Relaxed crystal structures

BaY2PdO5 (P4/mbm), relaxed in PBE:
{"group": "P4/mbm", "cell": {"a": 6.568, "c": 5.898}, "sites": [["Ba", "2a", 0, 0, 0], ["Y", "4h", 0.1744, 0.6744, 0.5], ["Pd", "2d", 0, 0.5, 0], ["O", "2b", 0, 0, 0.5], ["O", "8k", 0.3596, 0.8596, 0.2592]]}

Y2BiO2 (I4/mmm), relaxed in PBE:
{"group": "I4/mmm", "cell": {"a": 3.887, "c": 13.577}, "sites": [["Y", "4e", 0, 0, 0.331], ["O", "4d", 0, 0.5, 0.25], ["Bi", "2a", 0, 0, 0]]}

YSc2SbO4 (P4/mmm), relaxed in PBE:
{"group": "P4/mmm", "cell": {"a": 3.747, "c": 9.634}, "sites": [["Y", "1a", 0, 0, 0], ["Sc", "2h", 0.5, 0.5, 0.2279], ["O", "4i", 0, 0.5, 0.1466], ["Sb", "1b", 0, 0, 0.5]]}

Y3SbO4 (P4/mmm), relaxed in PBE:
{"group": "P4/mmm", "cell": {"a": 3.881, "c": 9.953}, "sites": [["Y", "1a", 0, 0, 0], ["Y", "2h", 0.5, 0.5, 0.2348], ["O", "4i", 0, 0.5, 0.1397], ["Sb", "1b", 0, 0, 0.5]]}

LuY3O6 (R-3), relaxed in PBE:
{"group": "R-3", "cell": {"a": 9.596, "c": 11.254}, "sites": [["Y", "18f", 0.0395, 0.266, 0.2087], ["Lu", "3a", 0, 0, 0], ["Lu", "3b", 0, 0, 0.5], ["O", "18f", 0.027, 0.216, 0.4027], ["O", "18f", 0.1874, 0.1597, 0.127]]}
